Relaxed structures: Pnma LaYO3(001) on F-43m InAs(110)

1 cell of LaYO3(001) on 2 of InAs(110), with [100] along [001]; the film is strained by +1.4% and +0.2% in the plane and −0.7% along its normal. The learned potential PET-MAD placed the film on the substrate, for up to three pairs of terminations. DFT then relaxed up to 6 Å on each side of the interface, with the rest of the substrate held and the rest of the film rigid, and the same atoms of each slab alone.

The interface (22 As, 22 In, 14 La, 42 O and 14 Y atoms), relaxed in r2SCAN+rVV10:
114
Lattice="0 6.0877 0 -8.6093 0 0 0 0 56" pbc="T T F"
As -6.452 1.722 6.634
As -2.147 1.722 6.634
In -8.607 0.433 7.367
In -4.302 0.433 7.367
In -6.447 3.034 8.946
In -2.143 3.034 8.946
As -8.6 4.554 9.068
As -4.296 4.554 9.068
In -8.606 0.021 11.22
In -4.301 0.021 11.22
As -6.453 1.553 11.161
As -2.148 1.553 11.161
In -6.457 3.044 13.338
In -2.152 3.044 13.338
As -4.305 4.566 13.338
As 0 4.566 13.338
In -4.305 0 15.49
In 0 0 15.49
As -6.457 1.522 15.49
As -2.152 1.522 15.49
In -6.457 3.044 17.642
In -2.152 3.044 17.642
As -4.305 4.566 17.642
As 0 4.566 17.642
In -4.305 0 19.795
In 0 0 19.795
As -6.457 1.522 19.795
As -2.152 1.522 19.795
In -6.457 3.044 21.947
In -2.152 3.044 21.947
As -4.305 4.566 21.947
As 0 4.566 21.947
In -8.598 0.013 24.081
In -4.322 0.014 24.081
As -6.46 1.548 24.116
As -2.155 1.52 24.099
As -8.595 4.54 26.206
As -4.33 4.541 26.207
In -2.158 3.042 26.254
In -6.462 2.963 26.354
In -4.219 0.114 28.202
In -0.102 0.116 28.198
As -2.161 1.762 28.524
As -6.465 1.615 28.612
O -4.066 5.223 30.121
O -0.262 5.227 30.116
La -6.471 4.288 30.776
La -2.159 3.967 31.041
Y -4.324 1.054 31.345
Y -0.006 1.058 31.34
O -6.47 0.373 31.484
O -2.166 1.574 31.829
O -8.087 3.117 32.062
O -4.875 3.104 32.073
O -2.17 4.512 33.208
O -8.477 0.289 33.314
O -4.463 0.281 33.32
La -6.468 1.422 33.964
Y -4.323 4.218 34.038
Y -0.016 4.226 34.036
La -2.165 0.863 34.228
O -6.476 3.876 34.703
O -3.706 2.458 35.26
O -0.632 2.476 35.269
O -0.664 5.415 35.825
O -3.717 5.368 35.862
O -6.471 0.775 36.221
La -2.173 3.884 36.867
Y -4.319 1.142 36.982
Y -0.016 1.142 36.978
La -6.468 4.49 37.094
O -2.171 1.508 37.739
O -7.992 2.966 38.13
O -4.936 2.999 38.106
O -7.982 6.004 38.74
O -4.928 6.045 38.773
O -2.172 4.55 39.135
La -6.467 1.446 39.781
Y -4.322 4.187 39.895
Y -0.017 4.186 39.895
La -2.173 0.84 40.007
O -6.473 3.819 40.655
O -3.713 2.326 41.017
O -0.654 2.366 41.044
O -3.717 5.368 41.691
O -0.664 5.415 41.654
O -6.471 0.775 42.049
La -2.173 3.884 42.696
Y -4.319 1.142 42.811
Y -0.016 1.142 42.807
La -6.468 4.49 42.923
O -2.171 1.508 43.568
O -4.936 2.999 43.935
O -7.992 2.966 43.959
O -7.982 6.004 44.568
O -4.928 6.045 44.602
O -2.166 4.537 44.991
La -6.477 1.507 45.563
Y -4.302 4.218 45.75
Y -0.035 4.213 45.752
La -2.178 0.816 45.882
O -6.471 3.873 46.491
O -0.289 2.141 46.585
O -4.05 2.152 46.594
O -3.654 5.453 47.532
O -0.688 5.453 47.524
O -6.475 0.72 48.382
Y -4.311 1.367 48.545
Y -0.032 1.367 48.542
La -6.474 4.395 48.715
O -2.171 1.713 48.891
La -2.174 4.073 48.854
O -8.435 3.396 49.395
O -4.514 3.394 49.404

The strained slab of Pnma LaYO3(001) alone (14 La, 42 O and 14 Y atoms), relaxed in r2SCAN+rVV10:
70
Lattice="0 6.0877 0 -8.6093 0 0 0 0 33.6" pbc="T T F"
O -4.114 5.013 7.308
O -0.229 5.016 7.301
O -6.475 0.622 7.762
La -6.477 4.347 7.892
La -2.169 4.002 7.994
Y -4.341 0.95 8.161
Y -0.001 0.953 8.155
O -2.171 1.551 8.413
O -7.987 2.936 9.171
O -4.976 2.93 9.175
O -8.316 0.143 10.087
O -4.635 0.14 10.095
O -2.174 4.536 10.207
La -6.476 1.489 10.829
Y -4.337 4.178 10.96
Y -0.009 4.184 10.957
La -2.167 0.82 11.12
O -6.48 3.86 11.691
O -3.675 2.384 12.127
O -0.667 2.401 12.135
O -0.666 5.425 12.729
O -3.72 5.377 12.766
O -6.474 0.785 13.125
La -2.176 3.894 13.772
Y -4.322 1.151 13.887
Y -0.019 1.152 13.883
La -6.471 4.499 13.999
O -2.174 1.518 14.644
O -7.994 2.975 15.034
O -4.939 3.008 15.011
O -7.985 6.014 15.644
O -4.931 6.055 15.677
O -2.175 4.56 16.039
La -6.47 1.455 16.685
Y -4.324 4.197 16.799
Y -0.019 4.196 16.799
La -2.176 0.85 16.912
O -6.476 3.829 17.559
O -3.715 2.336 17.921
O -0.657 2.375 17.949
O -3.72 5.377 18.595
O -0.666 5.425 18.558
O -6.474 0.785 18.954
La -2.176 3.894 19.601
Y -4.322 1.151 19.716
Y -0.019 1.152 19.712
La -6.471 4.499 19.828
O -2.174 1.518 20.473
O -4.939 3.008 20.839
O -7.994 2.975 20.863
O -7.985 6.014 21.473
O -4.931 6.055 21.506
O -2.169 4.547 21.895
La -6.479 1.516 22.467
Y -4.304 4.228 22.654
Y -0.038 4.223 22.656
La -2.18 0.825 22.786
O -6.474 3.882 23.395
O -4.053 2.161 23.498
O -0.292 2.151 23.489
O -3.657 5.463 24.436
O -0.691 5.463 24.429
O -6.478 0.73 25.286
Y -4.314 1.376 25.449
Y -0.034 1.377 25.446
La -6.476 4.405 25.619
O -2.174 1.723 25.795
La -2.177 4.082 25.758
O -8.438 3.405 26.299
O -4.517 3.404 26.308
